Relaxed structures from a DFT study of Al substituting for Si at the Σ11 (113)[1-10] symmetric tilt grain boundary in fluorite CoSi2

They can include metastable forms and reference structures, such as a clean host or a free molecule. Learned potentials proposed many of the starting structures, and made any amorphous part.

A slab (AlCo60Si119, net moment 1.5 μB), relaxed in r2SCAN with the first 26 atoms held:
180
Lattice="9.3966 6.233 0 -5.638 6.233 0 0 0 36.9" pbc="T T F"
Si 1.898 6.158 16.86
Si 3.777 12.391 16.86
Si -1.894 6.297 16.988
Si 5.623 6.297 16.988
Co -0.006 2.196 17.152
Co 1.874 8.429 17.152
Si -3.769 4.502 17.34
Si 3.748 4.502 17.34
Si -0.004 4.662 17.339
Si 1.875 10.895 17.339
Co -3.834 6.801 18.39
Co 3.683 6.801 18.39
Co 0.057 6.857 18.439
Co 7.574 6.857 18.439
Si -1.757 2.994 18.504
Si 1.75 2.966 18.503
Si 0.123 9.226 18.504
Si 3.63 9.199 18.503
Si -3.775 4.689 19.567
Si 3.742 4.689 19.567
Si 0.009 4.753 19.599
Si 1.889 10.986 19.599
Si -1.894 6.41 19.857
Si 5.624 6.41 19.857
Si 0.006 0.122 19.954
Si 1.886 6.355 19.954
Si -0.045 3.308 6.503
Si 1.833 9.541 6.502
Co 0.043 5.592 6.836
Co 7.56 5.592 6.836
Si 0.107 7.9 7.226
Si 7.625 7.9 7.226
Si 1.733 1.738 7.259
Si 3.612 7.972 7.258
Si -1.783 6.137 7.972
Si 5.734 6.137 7.972
Si -5.604 6.228 7.971
Si 1.913 6.228 7.971
Co -1.922 8.365 8.243
Co 5.595 8.365 8.242
Co -0.019 2.237 8.615
Co 1.861 8.47 8.614
Si -3.781 4.382 8.699
Si 3.736 4.382 8.699
Si 0.026 4.478 8.771
Si 1.905 10.71 8.771
Si -1.976 2.722 9.588
Si 1.93 2.734 9.623
Si -0.096 8.956 9.588
Si 3.809 8.967 9.623
Co -1.923 5.003 9.905
Co 1.917 5.003 9.946
Co 5.594 5.003 9.906
Co 3.797 11.236 9.946
Si -1.897 7.275 10.334
Si 5.621 7.275 10.334
Si -0.006 0.995 10.457
Si 1.873 7.229 10.457
Si -0.017 5.571 11.12
Si 7.501 5.571 11.12
Si -3.75 5.572 11.176
Si 3.767 5.572 11.176
Co 1.9 1.593 11.616
Co -0.039 7.819 11.599
Co 3.779 7.826 11.616
Co 7.478 7.819 11.598
Si -1.896 3.874 11.955
Si 1.89 3.88 11.966
Si 5.621 3.873 11.955
Si 3.769 10.113 11.966
Si -0.014 2.16 12.794
Si -1.883 8.397 12.834
Si 1.866 8.393 12.794
Si 5.634 8.397 12.834
Co -0.008 4.467 13.11
Co 1.871 10.7 13.11
Co -3.758 4.452 13.177
Co 3.759 4.452 13.177
Si -3.767 6.714 13.621
Si 0 6.716 13.613
Si 3.751 6.714 13.621
Si 7.517 6.715 13.613
Si -1.876 5.024 14.346
Si 1.865 5.026 14.338
Si 5.642 5.024 14.346
Si 3.744 11.259 14.338
Co -0.007 1.048 14.874
Co -1.88 7.261 14.885
Co 1.873 7.281 14.874
Co 5.637 7.261 14.885
Si 3.762 3.315 15.136
Si -0.011 3.357 15.059
Si 5.642 9.548 15.136
Si 1.868 9.59 15.059
Si 1.945 1.595 16.057
Si 3.825 7.828 16.057
Si -0.081 7.85 16.075
Si 7.436 7.85 16.075
Co -1.856 3.929 16.399
Co 1.845 3.88 16.38
Co 5.661 3.929 16.399
Co 3.724 10.113 16.381
Co 1.869 4.016 20.518
Co -1.876 4.078 20.499
Co 5.64 4.078 20.499
Co 3.748 10.249 20.518
Si 1.879 1.738 20.76
Si -0.007 7.999 20.758
Si 3.758 7.971 20.759
Si 7.514 8 20.758
Si -0.012 3.453 21.747
Si 3.764 3.46 21.747
Si 1.865 9.686 21.747
Si 5.645 9.691 21.742
Co -1.882 7.416 21.931
Co 1.875 7.413 21.949
Co 5.638 7.414 21.926
Co -0.001 1.18 21.953
Si -1.886 5.172 22.519
Si 1.879 5.164 22.509
Si 5.629 5.17 22.521
Si 3.754 11.397 22.509
Si 3.761 6.847 23.197
Si -3.756 6.853 23.213
Si -0.007 6.861 23.223
Si 7.512 6.86 23.219
Co -3.766 4.594 23.718
Co 0.003 4.602 23.704
Co 3.753 4.594 23.727
Co 1.874 10.834 23.707
Si -0.003 2.302 24.018
Si -1.892 8.524 24.031
Si 1.868 8.533 24.014
Si 5.63 8.521 24.023
Si -1.874 4.022 24.878
Si 1.87 4.016 24.895
Si 5.64 4.026 24.9
Si 3.749 10.246 24.882
Co 1.852 1.716 25.24
Co 3.73 7.936 25.21
Co 0.006 7.977 25.237
Co 7.53 7.974 25.234
Si -3.775 5.713 25.699
Si 0.032 5.728 25.682
Si 3.742 5.705 25.718
Si 7.543 5.729 25.679
Si -1.878 7.413 26.439
Si 5.633 7.411 26.416
Si -0.022 1.18 26.508
Si 1.862 7.4 26.491
Co -1.83 5.168 26.88
Co 5.689 5.182 26.911
Co 3.724 11.377 26.94
Co 1.842 5.128 26.955
Si 3.718 9.074 27.147
Si 1.827 2.829 27.192
Si -1.874 2.877 27.225
Si 0.005 9.102 27.243
Si -3.69 4.618 28.009
Si 3.836 4.595 28.037
Si -0.08 4.583 28.181
Si 1.811 10.783 28.154
Co 5.582 8.607 28.337
Co -1.946 8.572 28.398
Co 1.911 8.55 28.511
Co -0.042 2.321 28.577
Si -0.015 0.072 28.93
Si -1.934 6.304 28.896
Si 1.886 6.319 28.946
Si 5.646 6.34 28.932
Co 1.906 3.975 29.238
Co 3.793 10.207 29.215
Si 7.396 8.062 29.57
Si 1.888 1.7 29.689
Si 3.802 7.943 29.668
Al -0.055 8.016 29.654
Co -3.803 5.685 29.979
Co 3.75 5.702 29.981
Si 5.784 9.733 30.422
Si 3.855 3.525 30.458

A slab (AlCo60Si119, net moment 1.6 μB), relaxed in r2SCAN with the first 26 atoms held:
180
Lattice="9.3966 6.233 0 -5.638 6.233 0 0 0 36.9" pbc="T T F"
Si 1.898 6.158 16.86
Si 3.777 12.391 16.86
Si -1.894 6.297 16.988
Si 5.623 6.297 16.988
Co -0.006 2.196 17.152
Co 1.874 8.429 17.152
Si -3.769 4.502 17.34
Si 3.748 4.502 17.34
Si -0.004 4.662 17.339
Si 1.875 10.895 17.339
Co -3.834 6.801 18.39
Co 3.683 6.801 18.39
Co 0.057 6.857 18.439
Co 7.574 6.857 18.439
Si -1.757 2.994 18.504
Si 1.75 2.966 18.503
Si 0.123 9.226 18.504
Si 3.63 9.199 18.503
Si -3.775 4.689 19.567
Si 3.742 4.689 19.567
Si 0.009 4.753 19.599
Si 1.889 10.986 19.599
Si -1.894 6.41 19.857
Si 5.624 6.41 19.857
Si 0.006 0.122 19.954
Si 1.886 6.355 19.954
Si -0.045 3.308 6.502
Si 1.834 9.541 6.502
Co 0.043 5.592 6.836
Co 7.56 5.592 6.836
Si 0.108 7.9 7.226
Si 7.625 7.9 7.226
Si 1.734 1.738 7.258
Si 3.613 7.971 7.258
Si -1.783 6.137 7.972
Si 5.734 6.137 7.973
Si -5.604 6.227 7.971
Si 1.913 6.227 7.971
Co -1.922 8.365 8.243
Co 5.595 8.365 8.243
Co -0.018 2.236 8.614
Co 1.861 8.469 8.614
Si -3.781 4.382 8.699
Si 3.736 4.382 8.698
Si 0.026 4.477 8.771
Si 1.905 10.71 8.771
Si -1.976 2.723 9.588
Si 1.93 2.734 9.623
Si -0.096 8.956 9.588
Si 3.81 8.967 9.623
Co -1.923 5.003 9.905
Co 1.917 5.003 9.946
Co 5.594 5.003 9.906
Co 3.797 11.236 9.946
Si -1.897 7.276 10.334
Si 5.621 7.276 10.334
Si -0.006 0.995 10.457
Si 1.873 7.229 10.457
Si -0.017 5.571 11.12
Si 7.501 5.571 11.12
Si -3.75 5.572 11.176
Si 3.767 5.572 11.176
Co 1.9 1.593 11.616
Co -0.039 7.819 11.599
Co 3.779 7.826 11.616
Co 7.478 7.818 11.599
Si -1.896 3.874 11.955
Si 1.89 3.88 11.967
Si 5.621 3.873 11.955
Si 3.769 10.113 11.966
Si -0.014 2.16 12.794
Si -1.883 8.397 12.834
Si 1.866 8.393 12.794
Si 5.634 8.397 12.834
Co -0.008 4.467 13.11
Co 1.871 10.7 13.11
Co -3.758 4.452 13.177
Co 3.759 4.452 13.177
Si -3.767 6.714 13.621
Si 0 6.716 13.613
Si 3.751 6.714 13.621
Si 7.517 6.715 13.613
Si -1.876 5.024 14.346
Si 1.865 5.026 14.338
Si 5.642 5.024 14.346
Si 3.744 11.259 14.339
Co -0.007 1.048 14.874
Co -1.88 7.261 14.885
Co 1.873 7.281 14.874
Co 5.638 7.261 14.885
Si 3.762 3.315 15.136
Si -0.011 3.357 15.059
Si 5.642 9.548 15.136
Si 1.869 9.59 15.059
Si 1.945 1.595 16.057
Si 3.825 7.828 16.057
Si -0.081 7.85 16.075
Si 7.436 7.85 16.075
Co -1.856 3.929 16.399
Co 1.845 3.88 16.38
Co 5.661 3.929 16.4
Co 3.724 10.113 16.381
Co 1.869 4.016 20.518
Co -1.876 4.078 20.499
Co 5.64 4.079 20.5
Co 3.748 10.249 20.518
Si 1.878 1.738 20.759
Si -0.005 8 20.757
Si 3.759 7.971 20.759
Si 7.512 8 20.757
Si -0.013 3.454 21.747
Si 3.763 3.461 21.746
Si 1.866 9.688 21.748
Si 5.644 9.692 21.744
Co -0.003 1.18 21.949
Co -1.882 7.416 21.929
Co 1.877 7.414 21.948
Co 5.637 7.415 21.93
Si -1.885 5.172 22.519
Si 1.877 5.165 22.509
Si 5.63 5.172 22.522
Si 3.757 11.397 22.51
Si -3.757 6.849 23.203
Si 3.759 6.85 23.203
Si -0.005 6.862 23.218
Si 7.512 6.862 23.22
Co -3.762 4.593 23.722
Co 0 4.602 23.705
Co 3.751 4.597 23.725
Co 1.878 10.837 23.708
Si -0.01 2.301 24.013
Si -1.889 8.524 24.027
Si 1.869 8.536 24.014
Si 5.627 8.521 24.029
Si -1.872 4.024 24.887
Si 1.871 4.012 24.892
Si 5.639 4.032 24.889
Si 3.751 10.244 24.884
Co 1.847 1.707 25.221
Co 3.721 7.94 25.22
Co 0.013 7.979 25.23
Co 7.529 7.974 25.24
Si -3.758 5.706 25.707
Si 0.042 5.735 25.677
Si 3.735 5.708 25.721
Si 7.549 5.727 25.684
Si -1.878 7.399 26.412
Si 5.626 7.413 26.416
Si -0.019 1.167 26.5
Si 1.852 7.4 26.531
Co 1.841 5.108 26.941
Co -1.804 5.164 26.904
Co 5.687 5.186 26.903
Co 3.737 11.366 26.939
Si 1.817 2.81 27.178
Si -1.871 2.867 27.237
Si 0.001 9.121 27.219
Si 3.695 9.064 27.166
Si -3.671 4.611 28.009
Si 3.821 4.63 28.05
Si -0.05 4.527 28.171
Si 1.822 10.831 28.165
Co -1.93 8.581 28.33
Co 5.573 8.594 28.343
Co 1.855 8.62 28.542
Co -0.041 2.279 28.577
Si 0.025 0.053 28.936
Si -1.846 6.333 28.92
Si 5.658 6.336 28.927
Al 1.741 6.315 29.102
Co 1.932 3.916 29.235
Co 3.812 10.208 29.223
Si 1.926 1.675 29.65
Si 3.76 7.923 29.644
Si 7.4 8.045 29.571
Si -0.103 8.121 29.562
Co -3.739 5.679 29.964
Co 3.819 5.674 30.027
Si 3.929 3.49 30.424
Si 5.798 9.728 30.413

A slab (AlCo60Si119, net moment 1 μB), relaxed in r2SCAN with the first 26 atoms held:
180
Lattice="9.3966 6.233 0 -5.638 6.233 0 0 0 36.9" pbc="T T F"
Si 1.898 6.158 16.86
Si 3.777 12.391 16.86
Si -1.894 6.297 16.988
Si 5.623 6.297 16.988
Co -0.006 2.196 17.152
Co 1.874 8.429 17.152
Si -3.769 4.502 17.34
Si 3.748 4.502 17.34
Si -0.004 4.662 17.339
Si 1.875 10.895 17.339
Co -3.834 6.801 18.39
Co 3.683 6.801 18.39
Co 0.057 6.857 18.439
Co 7.574 6.857 18.439
Si -1.757 2.994 18.504
Si 1.75 2.966 18.503
Si 0.123 9.226 18.504
Si 3.63 9.199 18.503
Si -3.775 4.689 19.567
Si 3.742 4.689 19.567
Si 0.009 4.753 19.599
Si 1.889 10.986 19.599
Si -1.894 6.41 19.857
Si 5.624 6.41 19.857
Si 0.006 0.122 19.954
Si 1.886 6.355 19.954
Si -0.045 3.308 6.503
Si 1.834 9.541 6.502
Co 0.043 5.592 6.836
Co 7.56 5.592 6.836
Si 0.108 7.9 7.226
Si 7.625 7.9 7.226
Si 1.733 1.738 7.258
Si 3.613 7.971 7.258
Si -1.783 6.137 7.972
Si 5.734 6.137 7.973
Si -5.604 6.228 7.971
Si 1.913 6.227 7.971
Co -1.922 8.365 8.243
Co 5.595 8.365 8.243
Co -0.018 2.237 8.615
Co 1.861 8.47 8.614
Si -3.781 4.382 8.699
Si 3.736 4.382 8.698
Si 0.026 4.478 8.771
Si 1.905 10.71 8.771
Si -1.976 2.723 9.588
Si 1.931 2.734 9.623
Si -0.096 8.956 9.588
Si 3.81 8.967 9.623
Co -1.923 5.003 9.905
Co 1.917 5.003 9.946
Co 5.594 5.003 9.905
Co 3.797 11.236 9.946
Si -1.897 7.276 10.334
Si 5.621 7.275 10.334
Si -0.006 0.995 10.457
Si 1.873 7.229 10.457
Si -0.017 5.571 11.12
Si 7.501 5.571 11.12
Si -3.75 5.572 11.176
Si 3.768 5.572 11.176
Co 1.9 1.593 11.616
Co -0.039 7.819 11.598
Co 3.779 7.826 11.616
Co 7.478 7.819 11.598
Si -1.896 3.874 11.955
Si 1.89 3.88 11.966
Si 5.622 3.874 11.955
Si 3.769 10.113 11.966
Si -0.014 2.16 12.794
Si -1.883 8.397 12.834
Si 1.866 8.393 12.794
Si 5.634 8.397 12.834
Co -0.008 4.467 13.11
Co 1.871 10.7 13.11
Co -3.758 4.453 13.177
Co 3.759 4.453 13.177
Si -3.767 6.714 13.621
Si 0 6.716 13.613
Si 3.751 6.714 13.621
Si 7.517 6.716 13.613
Si -1.875 5.024 14.346
Si 1.865 5.026 14.338
Si 5.642 5.024 14.346
Si 3.744 11.259 14.338
Co -0.007 1.048 14.874
Co -1.88 7.261 14.885
Co 1.873 7.281 14.874
Co 5.638 7.261 14.885
Si 3.762 3.315 15.135
Si -0.011 3.357 15.059
Si 5.642 9.548 15.136
Si 1.869 9.591 15.059
Si 1.945 1.595 16.057
Si 3.825 7.828 16.057
Si -0.081 7.85 16.075
Si 7.436 7.85 16.075
Co -1.856 3.929 16.399
Co 1.845 3.88 16.38
Co 5.661 3.929 16.399
Co 3.724 10.113 16.381
Co 1.869 4.015 20.516
Co -1.877 4.078 20.498
Co 5.641 4.079 20.499
Co 3.748 10.249 20.519
Si 1.879 1.737 20.758
Si -0.004 8 20.758
Si 3.759 7.971 20.759
Si 7.511 7.999 20.759
Si -0.012 3.45 21.742
Si 3.764 3.458 21.741
Si 1.866 9.691 21.749
Si 5.643 9.692 21.745
Co -0.003 1.179 21.948
Co -1.881 7.415 21.93
Co 5.636 7.416 21.932
Co 1.878 7.417 21.952
Si -1.888 5.171 22.518
Si 1.876 5.166 22.504
Si 5.63 5.172 22.521
Si 3.757 11.396 22.512
Si -3.756 6.847 23.201
Si -0.005 6.862 23.219
Si 3.759 6.852 23.211
Si 7.511 6.86 23.222
Co -3.764 4.593 23.724
Co -0.001 4.601 23.697
Co 3.748 4.594 23.716
Co 1.879 10.839 23.71
Si -0.006 2.299 24.011
Si -1.886 8.522 24.028
Si 1.871 8.54 24.017
Si 5.625 8.523 24.031
Si -1.873 4.024 24.885
Si 1.868 4.002 24.878
Si 5.64 4.024 24.882
Si 3.749 10.25 24.899
Co 1.851 1.701 25.218
Co 3.718 7.949 25.235
Co 0.016 7.976 25.239
Co 7.533 7.973 25.232
Si -3.761 5.704 25.712
Si 0.032 5.731 25.662
Si 3.722 5.71 25.699
Si 7.546 5.718 25.712
Si -1.879 7.411 26.421
Si 5.631 7.412 26.409
Si -0.018 1.162 26.5
Si 1.856 7.394 26.511
Co 1.823 5.11 26.934
Co -1.803 5.177 26.897
Co 5.645 5.179 26.869
Co 3.759 11.368 26.948
Si 1.82 2.814 27.169
Si -1.862 2.869 27.226
Si 0.019 9.114 27.243
Si 3.672 9.07 27.204
Si -3.655 4.61 28.017
Si 3.814 4.601 28.005
Si -0.076 4.539 28.183
Co 5.598 8.592 28.334
Al 1.767 10.838 28.329
Co -1.939 8.588 28.351
Co -0.025 2.288 28.566
Co 1.856 8.462 28.601
Si -1.84 6.325 28.941
Si 1.838 6.257 28.921
Si 5.573 6.353 28.884
Si 0.039 0.041 28.957
Co 1.908 3.948 29.217
Co 3.874 10.184 29.25
Si 7.413 8.006 29.54
Si -0.112 8.077 29.576
Si 1.912 1.677 29.662
Si 3.817 7.936 29.679
Co -3.719 5.675 29.982
Co 3.697 5.693 29.962
Si 3.896 3.514 30.419
Si 5.856 9.719 30.418

A slab (AlCo60Si119, net moment 1.2 μB), relaxed in r2SCAN with the first 26 atoms held:
180
Lattice="9.3966 6.233 0 -5.638 6.233 0 0 0 36.9" pbc="T T F"
Si 1.898 6.158 16.86
Si 3.777 12.391 16.86
Si -1.894 6.297 16.988
Si 5.623 6.297 16.988
Co -0.006 2.196 17.152
Co 1.874 8.429 17.152
Si -3.769 4.502 17.34
Si 3.748 4.502 17.34
Si -0.004 4.662 17.339
Si 1.875 10.895 17.339
Co -3.834 6.801 18.39
Co 3.683 6.801 18.39
Co 0.057 6.857 18.439
Co 7.574 6.857 18.439
Si -1.757 2.994 18.504
Si 1.75 2.966 18.503
Si 0.123 9.226 18.504
Si 3.63 9.199 18.503
Si -3.775 4.689 19.567
Si 3.742 4.689 19.567
Si 0.009 4.753 19.599
Si 1.889 10.986 19.599
Si -1.894 6.41 19.857
Si 5.624 6.41 19.857
Si 0.006 0.122 19.954
Si 1.886 6.355 19.954
Si -0.045 3.308 6.503
Si 1.834 9.541 6.502
Co 0.044 5.592 6.836
Co 7.561 5.592 6.836
Si 0.108 7.9 7.226
Si 7.625 7.9 7.226
Si 1.733 1.738 7.258
Si 3.613 7.971 7.258
Si -1.783 6.137 7.972
Si 5.734 6.137 7.972
Si -5.604 6.228 7.971
Si 1.914 6.227 7.971
Co -1.922 8.365 8.243
Co 5.595 8.365 8.242
Co -0.018 2.237 8.615
Co 1.861 8.47 8.615
Si -3.781 4.382 8.699
Si 3.736 4.382 8.698
Si 0.026 4.478 8.771
Si 1.905 10.71 8.771
Si -1.976 2.722 9.588
Si 1.93 2.734 9.623
Si -0.096 8.956 9.588
Si 3.81 8.967 9.623
Co -1.923 5.003 9.905
Co 1.917 5.003 9.946
Co 5.594 5.003 9.905
Co 3.797 11.236 9.946
Si -1.897 7.275 10.334
Si 5.621 7.275 10.334
Si -0.006 0.995 10.457
Si 1.873 7.229 10.457
Si -0.017 5.571 11.12
Si 7.501 5.571 11.12
Si -3.75 5.572 11.176
Si 3.768 5.572 11.176
Co 1.9 1.593 11.616
Co -0.039 7.818 11.598
Co 3.779 7.826 11.616
Co 7.478 7.818 11.598
Si -1.896 3.873 11.955
Si 1.89 3.88 11.966
Si 5.621 3.873 11.955
Si 3.769 10.113 11.966
Si -0.014 2.16 12.794
Si -1.883 8.397 12.834
Si 1.866 8.393 12.794
Si 5.634 8.397 12.834
Co -0.008 4.467 13.11
Co 1.871 10.7 13.11
Co -3.758 4.452 13.177
Co 3.759 4.452 13.177
Si -3.767 6.714 13.621
Si 0 6.715 13.613
Si 3.75 6.714 13.621
Si 7.517 6.715 13.613
Si -1.875 5.024 14.346
Si 1.865 5.026 14.338
Si 5.642 5.024 14.346
Si 3.744 11.259 14.338
Co -0.007 1.048 14.874
Co -1.88 7.261 14.885
Co 1.873 7.281 14.874
Co 5.637 7.261 14.885
Si 3.762 3.315 15.136
Si -0.011 3.357 15.059
Si 5.642 9.548 15.136
Si 1.868 9.59 15.059
Si 1.946 1.595 16.057
Si 3.825 7.828 16.057
Si -0.081 7.85 16.075
Si 7.436 7.85 16.075
Co -1.856 3.929 16.399
Co 1.845 3.879 16.38
Co 5.661 3.929 16.399
Co 3.724 10.113 16.38
Co 1.869 4.016 20.517
Co -1.877 4.078 20.498
Co 5.641 4.079 20.499
Co 3.748 10.249 20.517
Si 1.879 1.738 20.759
Si -0.004 8 20.758
Si 3.76 7.971 20.761
Si 7.511 7.999 20.758
Si -0.013 3.451 21.744
Si 3.764 3.459 21.743
Si 1.867 9.688 21.748
Si 5.643 9.691 21.745
Co -0.004 1.179 21.949
Co -1.88 7.416 21.93
Co 5.637 7.415 21.932
Co 1.878 7.415 21.951
Si -1.888 5.172 22.518
Si 1.877 5.166 22.507
Si 5.632 5.173 22.52
Si 3.756 11.396 22.51
Si -3.758 6.848 23.2
Si -0.006 6.862 23.219
Si 3.762 6.852 23.211
Si 7.511 6.862 23.224
Co -3.765 4.593 23.723
Co -0.003 4.602 23.699
Co 3.753 4.595 23.72
Co 1.879 10.835 23.708
Si -0.012 2.301 24.012
Si -1.888 8.523 24.027
Si 1.875 8.534 24.017
Si 5.627 8.521 24.035
Si -1.876 4.029 24.887
Si 1.87 4.012 24.878
Si 5.64 4.023 24.882
Si 3.751 10.245 24.892
Co 1.846 1.705 25.217
Co 3.732 7.946 25.234
Co 0.013 7.974 25.239
Co 7.527 7.977 25.239
Si -3.773 5.709 25.706
Si 0.026 5.73 25.668
Si 3.753 5.709 25.712
Si 7.545 5.73 25.684
Si -1.887 7.418 26.424
Si -0.02 1.171 26.503
Si 1.862 7.407 26.502
Si 5.639 7.408 26.459
Co 1.84 5.136 26.927
Co 5.69 5.147 26.888
Co -1.824 5.184 26.9
Co 3.725 11.359 26.948
Si 1.825 2.836 27.154
Si -1.874 2.881 27.225
Si 0.006 9.1 27.231
Si 3.711 9.052 27.196
Si -3.687 4.637 28.018
Si 3.827 4.659 28.046
Si 1.823 10.766 28.14
Si -0.075 4.572 28.153
Co -1.941 8.624 28.348
Co 5.599 8.63 28.391
Co -0.017 2.332 28.549
Co 1.846 8.526 28.584
Si -0.035 0.082 28.936
Si 1.81 6.291 28.905
Si -1.877 6.352 28.925
Al 5.682 6.287 29.031
Co 1.895 3.967 29.197
Co 3.801 10.209 29.247
Si -0.129 8.071 29.568
Si 7.454 8.15 29.574
Si 1.902 1.726 29.671
Si 3.799 7.933 29.672
Co -3.787 5.735 29.958
Co 3.601 5.713 30.027
Si 3.901 3.542 30.413
Si 5.827 9.81 30.435

A slab (AlCo60Si119, net moment 1.2 μB), relaxed in r2SCAN with the first 26 atoms held:
180
Lattice="9.3966 6.233 0 -5.638 6.233 0 0 0 36.9" pbc="T T F"
Si 1.898 6.158 16.86
Si 3.777 12.391 16.86
Si -1.894 6.297 16.988
Si 5.623 6.297 16.988
Co -0.006 2.196 17.152
Co 1.874 8.429 17.152
Si -3.769 4.502 17.34
Si 3.748 4.502 17.34
Si -0.004 4.662 17.339
Si 1.875 10.895 17.339
Co -3.834 6.801 18.39
Co 3.683 6.801 18.39
Co 0.057 6.857 18.439
Co 7.574 6.857 18.439
Si -1.757 2.994 18.504
Si 1.75 2.966 18.503
Si 0.123 9.226 18.504
Si 3.63 9.199 18.503
Si -3.775 4.689 19.567
Si 3.742 4.689 19.567
Si 0.009 4.753 19.599
Si 1.889 10.986 19.599
Si -1.894 6.41 19.857
Si 5.624 6.41 19.857
Si 0.006 0.122 19.954
Si 1.886 6.355 19.954
Si -0.165 3.381 6.476
Si 1.866 9.525 6.496
Co 0.009 5.614 6.83
Co 7.51 5.573 6.825
Al 1.853 1.731 7.155
Si 0.124 7.913 7.222
Si 7.552 7.877 7.189
Si 3.633 7.963 7.269
Si -1.825 6.149 7.971
Si 1.889 6.224 7.972
Si 5.697 6.157 7.977
Si 3.705 12.403 8.011
Co -1.839 8.386 8.307
Co 5.598 8.398 8.268
Co -0.007 2.182 8.463
Co 1.88 8.462 8.609
Si -3.786 4.429 8.681
Si 3.738 4.379 8.698
Si 0.005 4.451 8.757
Si 1.882 10.702 8.778
Si -1.93 2.729 9.566
Si 1.907 2.719 9.611
Si -0.052 8.971 9.626
Si 3.808 8.977 9.638
Co -1.919 4.999 9.919
Co 1.902 4.996 9.929
Co 5.588 5.025 9.914
Co 3.77 11.237 9.974
Si -1.888 7.274 10.346
Si 5.626 7.294 10.336
Si 0.001 1.028 10.411
Si 1.873 7.228 10.456
Si -0.019 5.57 11.116
Si 7.492 5.582 11.131
Si -3.758 5.57 11.168
Si 3.751 5.57 11.171
Co 1.891 1.593 11.614
Co -0.029 7.814 11.616
Co 3.779 7.823 11.624
Co 7.492 7.83 11.581
Si -1.896 3.877 11.955
Si 1.886 3.875 11.953
Si 5.619 3.875 11.958
Si 3.77 10.108 11.981
Si -0.012 2.161 12.789
Si -1.886 8.392 12.83
Si 1.869 8.393 12.801
Si 5.643 8.397 12.826
Co -0.005 4.466 13.109
Co 1.868 10.699 13.114
Co -3.758 4.452 13.181
Co 3.753 4.45 13.172
Si -3.768 6.714 13.615
Si -0.001 6.713 13.622
Si 3.751 6.711 13.623
Si 7.519 6.72 13.6
Si -1.873 5.025 14.345
Si 1.865 5.025 14.338
Si 5.638 5.024 14.345
Si 3.743 11.26 14.339
Co -0.008 1.048 14.873
Co -1.882 7.262 14.888
Co 1.875 7.279 14.878
Co 5.64 7.261 14.881
Si 3.76 3.314 15.133
Si -0.011 3.357 15.057
Si 5.642 9.547 15.136
Si 1.869 9.59 15.061
Si 1.943 1.594 16.056
Si 3.827 7.828 16.057
Si 7.436 7.849 16.074
Si -0.082 7.851 16.075
Co -1.856 3.929 16.399
Co 1.844 3.88 16.381
Co 5.661 3.93 16.398
Co 3.725 10.113 16.381
Co 1.869 4.016 20.518
Co -1.876 4.078 20.499
Co 5.641 4.078 20.499
Co 3.748 10.249 20.517
Si 1.879 1.738 20.759
Si -0.006 8 20.758
Si 3.758 7.971 20.759
Si 7.512 8 20.758
Si -0.013 3.453 21.746
Si 3.764 3.459 21.745
Si 1.866 9.687 21.746
Si 5.643 9.692 21.745
Co -0.003 1.18 21.95
Co -1.881 7.415 21.93
Co 1.876 7.413 21.95
Co 5.636 7.415 21.93
Si -1.888 5.171 22.521
Si 1.877 5.164 22.509
Si 5.63 5.171 22.52
Si 3.756 11.397 22.509
Si -3.757 6.849 23.203
Si 3.76 6.849 23.203
Si -0.006 6.862 23.221
Si 7.511 6.862 23.221
Co -3.765 4.593 23.724
Co -0.001 4.602 23.704
Co 3.753 4.593 23.724
Co 1.878 10.835 23.704
Si -0.01 2.302 24.013
Si -1.891 8.521 24.03
Si 1.87 8.535 24.013
Si 5.626 8.521 24.03
Si -1.874 4.028 24.89
Si 1.869 4.01 24.887
Si 5.643 4.028 24.89
Si 3.748 10.243 24.887
Co 1.844 1.705 25.224
Co 3.723 7.938 25.225
Co 0.012 7.976 25.238
Co 7.529 7.976 25.238
Si -3.77 5.705 25.711
Si 0.033 5.729 25.675
Si 3.747 5.705 25.711
Si 7.55 5.729 25.675
Si -1.886 7.408 26.418
Si 5.632 7.408 26.418
Si -0.024 1.167 26.505
Si 1.855 7.4 26.505
Co 1.842 5.126 26.947
Co -1.815 5.177 26.904
Co 5.702 5.177 26.904
Co 3.721 11.359 26.946
Si 1.808 2.824 27.175
Si -1.876 2.876 27.232
Si 0.004 9.109 27.232
Si 3.688 9.057 27.176
Si -3.681 4.613 28.012
Si 3.836 4.613 28.012
Si -0.068 4.551 28.167
Si 1.812 10.784 28.167
Co -1.944 8.599 28.337
Co 5.573 8.599 28.337
Co -0.043 2.299 28.575
Co 1.837 8.532 28.575
Si 0.01 0.061 28.933
Si -1.862 6.331 28.938
Si 1.89 6.294 28.933
Si 5.655 6.332 28.938
Co 1.913 3.968 29.23
Co 3.792 10.201 29.229
Si 1.911 1.695 29.65
Si -0.124 8.047 29.569
Si 7.393 8.047 29.569
Si 3.79 7.928 29.651
Co -3.762 5.688 29.964
Co 3.756 5.688 29.964
Si 3.923 3.505 30.415
Si 5.802 9.738 30.415
